Relaxed surfaces of RuTe2 (Pnnm)

Miller indices refer to the conventional cell with roughly a = 5.3 Å, b = 6.4 Å, c = 4.0 Å. A slab's termination, or an adsorbate's site, needn't be the most stable one. Unless it was free, the lattice is the bulk crystal's, which may come from another functional.

A (101) slab (10 Ru and 20 Te atoms), relaxed in r2SCAN:
30
Lattice="6.4412 0 0 0 6.6909 0 0 0 28.7153" pbc="T T F"
Te 5.56 0.2 7.299
Te 4.102 3.546 7.299
Ru 6.372 2.528 8.1
Ru 3.29 5.873 8.1
Te 2.355 1.623 8.575
Te 0.866 4.968 8.575
Te 5.567 2.51 10.466
Te 4.095 5.856 10.466
Ru 3.228 1.535 11.144
Ru 6.434 4.88 11.144
Te 0.863 0.609 11.843
Te 2.358 3.954 11.843
Te 4.076 1.563 13.65
Te 5.586 4.908 13.65
Ru 0 0.625 14.358
Ru 3.221 3.971 14.358
Te 0.855 3.033 15.065
Te 2.365 6.379 15.065
Te 5.579 0.642 16.873
Te 4.083 3.987 16.873
Ru 0.007 3.061 17.571
Ru 3.213 6.407 17.571
Te 2.346 2.086 18.25
Te 0.874 5.431 18.25
Te 5.575 2.973 20.14
Te 4.086 6.318 20.14
Ru 3.151 2.068 20.616
Ru 0.07 5.413 20.616
Te 0.882 1.05 21.416
Te 2.339 4.396 21.416

A (010) slab (4 Ru and 8 Te atoms), relaxed in r2SCAN:
12
Lattice="4.0394 0 0 0 5.3339 0 0 0 25.7935" pbc="T T F"
Te 0 1.201 7.185
Ru 2.02 2.604 8.181
Te 0 4.159 8.893
Te 2.02 1.497 10.43
Ru 0 0.021 11.279
Te 2.02 3.853 12.145
Te 0 1.186 13.648
Ru 2.02 2.688 14.515
Te 0 4.164 15.363
Te 2.02 1.492 16.901
Ru 0 5.271 17.612
Te 2.02 3.868 18.608

A (110) slab (8 Ru and 16 Te atoms), relaxed in r2SCAN:
24
Lattice="4.0394 0 0 0 8.363 0 0 0 30.1401" pbc="T T F"
Te 0 6.716 7.332
Te 2.02 1.78 8.297
Ru 2.02 7.547 8.871
Ru 0 3.342 9.014
Te 2.02 4.973 9.52
Te 0 7.851 10.587
Te 0 2.309 11.321
Te 2.02 5.186 12.417
Ru 2.02 2.619 13.018
Ru 0 6.802 13.013
Te 2.02 0.055 13.614
Te 0 2.914 14.722
Te 0 5.733 15.418
Te 2.02 0.229 16.526
Ru 0 1.845 17.127
Ru 2.02 6.028 17.122
Te 2.02 3.461 17.723
Te 0 6.338 18.819
Te 0 0.796 19.554
Te 2.02 3.674 20.62
Ru 0 5.305 21.126
Ru 2.02 1.1 21.269
Te 2.02 6.867 21.843
Te 0 1.931 22.808

A (001) slab (16 Ru and 32 Te atoms), relaxed in r2SCAN:
48
Lattice="6.4412 0 0 0 10.6679 0 0 0 30.5777" pbc="T T F"
Te 2.364 4.193 7.297
Te 4.077 6.475 7.297
Ru 0 5.334 7.489
Te 0.933 1.5 9.211
Te 5.508 9.168 9.211
Te 5.598 3.804 9.29
Te 0.844 6.864 9.29
Ru 3.187 2.761 9.361
Ru 3.254 7.907 9.361
Ru 0 0 11.233
Te 4.083 1.163 11.244
Te 2.358 9.504 11.244
Te 2.356 4.156 11.283
Ru 0 5.334 11.27
Te 4.085 6.512 11.283
Te 0.856 1.487 13.252
Ru 3.214 2.668 13.273
Te 5.587 3.831 13.282
Te 0.854 6.837 13.282
Ru 3.227 8 13.273
Te 5.585 9.181 13.252
Ru 0 0 15.276
Te 4.079 1.171 15.29
Te 2.362 4.163 15.287
Ru 0 5.334 15.302
Te 4.079 6.505 15.287
Te 2.362 9.496 15.29
Te 0.854 1.503 17.295
Ru 3.227 2.666 17.305
Te 5.585 3.847 17.326
Te 0.856 6.821 17.326
Ru 3.214 8.002 17.305
Te 5.587 9.165 17.295
Ru 0 0 19.308
Te 4.085 1.178 19.295
Te 2.358 4.17 19.333
Ru 0 5.334 19.345
Te 4.083 6.497 19.333
Te 2.356 9.49 19.295
Ru 3.254 2.573 21.217
Ru 3.187 8.095 21.217
Te 0.844 1.53 21.288
Te 5.598 9.138 21.288
Te 5.508 3.834 21.367
Te 0.933 6.834 21.367
Ru 0 0 23.089
Te 4.077 1.141 23.281
Te 2.364 9.527 23.281
